Relaxed structures from a DFT study of Al(Me-amd)I2 adsorbed on Al/Ir-terminated IrAl(110)

They can include metastable forms and reference structures, such as a clean host or a free molecule. Learned potentials proposed many of the starting structures, and made any amorphous part.

A slab (Al33C4H9I2Ir32N2), relaxed in rev-vdW-DF2 with the first 32 atoms held:
82
Lattice="10.4141 0 0 -3.4714 9.8185 0 0 0 25" pbc="T T F"
Ir 0.868 1.227 6
Al 3.471 1.227 6
Ir 6.075 1.227 6
Al 8.678 1.227 6
Al 0 3.682 6
Ir 2.603 3.682 6
Al 5.207 3.682 6
Ir 7.81 3.682 6
Ir -0.868 6.136 6
Al 1.736 6.136 6
Ir 4.339 6.136 6
Al 6.943 6.136 6
Al -1.736 8.591 6
Ir 0.868 8.591 6
Al 3.471 8.591 6
Ir 6.075 8.591 6
Al 0 0 8.126
Ir 2.603 0 8.126
Al 5.207 0 8.126
Ir 7.81 0 8.126
Ir -0.868 2.455 8.126
Al 1.736 2.455 8.126
Ir 4.339 2.455 8.126
Al 6.943 2.455 8.126
Al -1.736 4.909 8.126
Ir 0.868 4.909 8.126
Al 3.471 4.909 8.126
Ir 6.075 4.909 8.126
Ir -2.603 7.364 8.126
Al 0 7.364 8.126
Ir 2.603 7.364 8.126
Al 5.207 7.364 8.126
Ir 0.878 1.225 10.205
Ir 6.068 1.23 10.209
Al -0.005 3.686 10.244
Ir 2.611 3.672 10.204
Ir 7.789 3.702 10.207
Ir 4.339 6.142 10.216
Ir -0.887 6.151 10.213
Ir 0.863 8.591 10.219
Ir 6.07 8.591 10.218
Al 3.458 1.229 10.295
Al 8.68 1.247 10.296
Al 5.2 3.685 10.284
Al 1.724 6.123 10.294
Al 6.946 6.142 10.297
Al -1.739 8.595 10.26
Al 3.468 8.593 10.251
Ir -0.837 2.528 12.288
Ir 0.798 4.856 12.286
Ir -2.619 7.451 12.329
Ir 2.59 7.45 12.316
Ir -0.958 9.817 12.328
Ir 4.267 9.799 12.315
Al 5.117 0.087 12.437
Al 10.324 0.09 12.425
Al 6.995 2.441 12.429
Ir 4.344 2.505 12.361
Ir 6.034 4.877 12.361
Al 3.377 4.953 12.404
Al 0.047 7.291 12.435
Al 5.251 7.295 12.458
Al 1.758 2.472 12.591
Al 8.616 4.926 12.551
Al 5.175 3.707 14.378
I -1.447 8.389 14.723
I 3.673 8.434 14.731
H 7.997 2.376 15.626
H 2.284 4.986 15.567
N 6.112 3.172 15.979
N 4.166 4.191 15.951
C 2.908 4.712 16.43
C 7.325 2.563 16.476
C 5.112 3.648 16.73
H 7.135 1.594 16.97
H 2.345 3.97 17.024
H 3.04 5.619 17.048
H 7.862 3.218 17.184
C 5.026 3.575 18.221
H 4.237 2.864 18.511
H 4.749 4.555 18.636
H 5.972 3.247 18.665

A slab (Al33C4H9I2Ir32N2), relaxed in rev-vdW-DF2 with the first 32 atoms held:
82
Lattice="10.4141 0 0 -3.4714 9.8185 0 0 0 25" pbc="T T F"
Ir 0.868 1.227 6
Al 3.471 1.227 6
Ir 6.075 1.227 6
Al 8.678 1.227 6
Al 0 3.682 6
Ir 2.603 3.682 6
Al 5.207 3.682 6
Ir 7.81 3.682 6
Ir -0.868 6.136 6
Al 1.736 6.136 6
Ir 4.339 6.136 6
Al 6.943 6.136 6
Al -1.736 8.591 6
Ir 0.868 8.591 6
Al 3.471 8.591 6
Ir 6.075 8.591 6
Al 0 0 8.126
Ir 2.603 0 8.126
Al 5.207 0 8.126
Ir 7.81 0 8.126
Ir -0.868 2.455 8.126
Al 1.736 2.455 8.126
Ir 4.339 2.455 8.126
Al 6.943 2.455 8.126
Al -1.736 4.909 8.126
Ir 0.868 4.909 8.126
Al 3.471 4.909 8.126
Ir 6.075 4.909 8.126
Ir -2.603 7.364 8.126
Al 0 7.364 8.126
Ir 2.603 7.364 8.126
Al 5.207 7.364 8.126
Ir 0.839 1.244 10.212
Ir 6.092 1.218 10.199
Ir 2.588 3.698 10.226
Ir 7.826 3.666 10.227
Ir -0.839 6.12 10.211
Ir 4.322 6.145 10.198
Ir 0.876 8.584 10.197
Ir 6.066 8.599 10.197
Al 3.462 1.232 10.262
Al 8.679 1.23 10.278
Al 0 3.682 10.311
Al 5.207 3.681 10.26
Al 1.735 6.134 10.277
Al 6.953 6.132 10.262
Al -1.736 8.591 10.263
Al 3.472 8.591 10.265
Ir 2.583 0.002 12.272
Ir -0.831 2.383 12.344
Ir 4.322 2.472 12.264
Ir 6.091 4.891 12.264
Ir 0.833 4.981 12.343
Ir -2.583 7.362 12.272
Ir 2.629 7.407 12.315
Ir 4.315 9.775 12.317
Al 5.149 0.038 12.424
Al 5.266 7.325 12.421
Al 1.744 2.437 12.502
Al 6.896 2.421 12.538
Al 3.517 4.941 12.538
Al 8.671 4.927 12.503
Al 0.009 7.419 12.537
Al 6.934 9.763 12.539
Al 3.48 8.594 14.351
I 8.615 2.809 14.906
I 1.79 4.578 14.912
H 4.644 0.895 15.568
H 5.776 6.426 15.562
N 4.278 7.824 15.922
N 2.629 9.278 15.934
C 5.118 0.398 16.427
C 5.182 6.806 16.406
C 3.419 8.506 16.692
H 4.644 5.947 16.847
H 0.846 9.721 17.003
H 5.572 1.184 17.055
H 5.886 7.201 17.159
C 3.357 8.386 18.179
H 3.027 7.371 18.452
H 4.356 8.53 18.615
H 2.663 9.111 18.617

A slab (Al33C4H9I2Ir32N2), relaxed in rev-vdW-DF2 with the first 32 atoms held:
82
Lattice="10.4141 0 0 -3.4714 9.8185 0 0 0 25" pbc="T T F"
Ir 0.868 1.227 6
Al 3.471 1.227 6
Ir 6.075 1.227 6
Al 8.678 1.227 6
Al 0 3.682 6
Ir 2.603 3.682 6
Al 5.207 3.682 6
Ir 7.81 3.682 6
Ir -0.868 6.136 6
Al 1.736 6.136 6
Ir 4.339 6.136 6
Al 6.943 6.136 6
Al -1.736 8.591 6
Ir 0.868 8.591 6
Al 3.471 8.591 6
Ir 6.075 8.591 6
Al 0 0 8.126
Ir 2.603 0 8.126
Al 5.207 0 8.126
Ir 7.81 0 8.126
Ir -0.868 2.455 8.126
Al 1.736 2.455 8.126
Ir 4.339 2.455 8.126
Al 6.943 2.455 8.126
Al -1.736 4.909 8.126
Ir 0.868 4.909 8.126
Al 3.471 4.909 8.126
Ir 6.075 4.909 8.126
Ir -2.603 7.364 8.126
Al 0 7.364 8.126
Ir 2.603 7.364 8.126
Al 5.207 7.364 8.126
Ir 0.886 1.22 10.196
Ir 6.046 1.246 10.213
Al -0.022 3.672 10.226
Ir 2.621 3.671 10.235
Ir 7.784 3.708 10.183
Ir 4.333 6.141 10.245
Ir -0.887 6.154 10.197
Al -1.734 8.594 10.245
Ir 0.877 8.586 10.202
Ir 6.074 8.583 10.213
Al 3.475 1.231 10.298
Al 8.672 1.247 10.25
Al 5.193 3.683 10.292
Al 1.746 6.141 10.301
Al 6.936 6.156 10.287
Al 3.471 8.586 10.29
Ir 7.789 0.067 12.25
Ir 0.752 4.865 12.231
Ir 9.527 2.487 12.259
Ir 6.077 4.908 12.32
Ir -2.61 7.452 12.302
Ir -0.946 9.812 12.299
Al 5.18 0.006 12.425
Al 10.337 0.078 12.436
Ir 4.317 2.479 12.385
Al 0.045 7.318 12.406
Ir 2.564 7.43 12.391
Al 1.691 2.436 12.485
Al 6.977 2.498 12.503
Al 3.341 4.906 12.54
Al 8.61 4.906 12.522
Al 5.224 7.418 12.639
C 3.273 6.883 14.415
Al 5.196 5.247 14.541
N 3.281 5.377 14.51
N 4.756 7.169 14.572
I -1.395 8.424 14.71
H 1.213 5.011 14.866
I 4.919 2.35 15.13
H 4.721 9.246 15.064
H 2.313 3.661 15.228
C 2.205 4.753 15.283
H 1.376 7.268 15.378
C 5.133 8.291 15.442
H 6.227 8.379 15.436
H 2.499 8.635 15.416
C 2.431 7.542 15.489
H 2.239 5.047 16.345
H 2.762 7.238 16.501
H 4.8 8.145 16.481

A slab (Al33C4H9I2Ir32N2), relaxed in rev-vdW-DF2 with the first 32 atoms held:
82
Lattice="10.4141 0 0 -3.4714 9.8185 0 0 0 25" pbc="T T F"
Ir 0.868 1.227 6
Al 3.471 1.227 6
Ir 6.075 1.227 6
Al 8.678 1.227 6
Al 0 3.682 6
Ir 2.603 3.682 6
Al 5.207 3.682 6
Ir 7.81 3.682 6
Ir -0.868 6.136 6
Al 1.736 6.136 6
Ir 4.339 6.136 6
Al 6.943 6.136 6
Al -1.736 8.591 6
Ir 0.868 8.591 6
Al 3.471 8.591 6
Ir 6.075 8.591 6
Al 0 0 8.126
Ir 2.603 0 8.126
Al 5.207 0 8.126
Ir 7.81 0 8.126
Ir -0.868 2.455 8.126
Al 1.736 2.455 8.126
Ir 4.339 2.455 8.126
Al 6.943 2.455 8.126
Al -1.736 4.909 8.126
Ir 0.868 4.909 8.126
Al 3.471 4.909 8.126
Ir 6.075 4.909 8.126
Ir -2.603 7.364 8.126
Al 0 7.364 8.126
Ir 2.603 7.364 8.126
Al 5.207 7.364 8.126
Ir 0.866 1.231 10.193
Ir 6.082 1.232 10.207
Ir 2.634 3.664 10.217
Ir 7.811 3.685 10.196
Ir -0.86 6.134 10.193
Ir 4.3 6.159 10.228
Ir 0.882 8.559 10.212
Ir 6.048 8.617 10.198
Al 3.468 1.22 10.265
Al 8.692 1.248 10.269
Al 0.003 3.685 10.264
Al 5.214 3.686 10.297
Al 1.722 6.13 10.327
Al 6.942 6.144 10.256
Al -1.748 8.573 10.254
Al 3.458 8.577 10.298
Ir -0.907 9.777 12.236
Al 5.169 0.003 12.304
Ir -0.855 2.475 12.283
Ir 0.836 4.87 12.293
Ir 6.099 4.941 12.276
Ir -2.587 7.349 12.264
Ir 4.318 9.809 12.336
Ir 4.281 2.444 12.351
Al 6.97 2.477 12.445
Al 3.469 4.893 12.444
Al 1.701 2.432 12.506
Al -1.732 4.925 12.547
Ir 2.607 7.353 12.458
Al 5.272 7.386 12.453
Al 6.913 9.806 12.52
Al -0.008 7.32 12.786
Al 3.553 9.359 14.543
N 2.55 7.599 14.72
N 0.185 7.552 14.772
H -1.897 7.361 14.869
I 4.722 1.503 14.958
H 4.43 6.614 14.973
H 3.002 5.58 15.253
C 3.422 6.588 15.408
C 1.308 7.668 15.407
C -1.068 7.649 15.533
H -1.248 8.687 15.857
H -1.056 6.984 16.409
H 3.515 6.787 16.485
I 4.823 9.764 16.735
C 1.336 7.897 16.894
H 2.314 8.255 17.235
H 0.577 8.644 17.166
H 1.089 6.969 17.436

A slab (Al33C4H9I2Ir32N2), relaxed in rev-vdW-DF2 with the first 32 atoms held:
82
Lattice="10.4141 0 0 -3.4714 9.8185 0 0 0 25" pbc="T T F"
Ir 0.868 1.227 6
Al 3.471 1.227 6
Ir 6.075 1.227 6
Al 8.678 1.227 6
Al 0 3.682 6
Ir 2.603 3.682 6
Al 5.207 3.682 6
Ir 7.81 3.682 6
Ir -0.868 6.136 6
Al 1.736 6.136 6
Ir 4.339 6.136 6
Al 6.943 6.136 6
Al -1.736 8.591 6
Ir 0.868 8.591 6
Al 3.471 8.591 6
Ir 6.075 8.591 6
Al 0 0 8.126
Ir 2.603 0 8.126
Al 5.207 0 8.126
Ir 7.81 0 8.126
Ir -0.868 2.455 8.126
Al 1.736 2.455 8.126
Ir 4.339 2.455 8.126
Al 6.943 2.455 8.126
Al -1.736 4.909 8.126
Ir 0.868 4.909 8.126
Al 3.471 4.909 8.126
Ir 6.075 4.909 8.126
Ir -2.603 7.364 8.126
Al 0 7.364 8.126
Ir 2.603 7.364 8.126
Al 5.207 7.364 8.126
Ir 0.889 1.203 10.195
Ir 6.06 1.247 10.22
Ir 2.626 3.67 10.214
Ir 7.805 3.683 10.196
Ir 4.349 6.127 10.193
Ir -0.907 6.162 10.226
Ir 0.859 8.594 10.189
Ir 6.106 8.573 10.223
Al 3.491 1.241 10.263
Al 8.69 1.219 10.272
Al 0.002 3.678 10.258
Al 5.21 3.68 10.281
Al 1.731 6.141 10.265
Al 6.943 6.14 10.298
Al -1.756 8.569 10.307
Al 3.47 8.59 10.266
Ir -0.838 2.436 12.266
Ir 0.893 4.894 12.262
Ir 6.077 4.887 12.28
Ir 2.615 7.349 12.277
Ir -0.818 9.796 12.287
Ir 4.375 9.79 12.27
Al 1.718 2.429 12.426
Ir 4.384 2.409 12.369
Al -1.694 4.861 12.439
Al 5.191 7.357 12.433
Al 6.989 2.422 12.491
Al 3.473 4.912 12.464
Ir -2.576 7.316 12.463
Al 0.051 7.35 12.509
Al 1.781 9.764 12.502
Al 0.026 0.031 12.736
N 7.351 7.37 14.586
Al -1.137 9.796 14.629
H 6.611 5.393 14.83
N -3.167 9.683 14.839
H 8.372 5.6 15.032
H 0.092 1.933 15.131
I 3.698 2.489 15.086
C 7.394 6.057 15.245
C 6.964 8.4 15.307
H 9.054 1.015 15.542
C -0.261 1.004 15.603
H 7.3 6.126 16.335
C 6.226 8.257 16.607
I -0.191 8.513 16.634
H 0.062 0.991 16.655
H 5.761 7.273 16.71
H 5.427 9.008 16.651
H 6.898 8.431 17.464
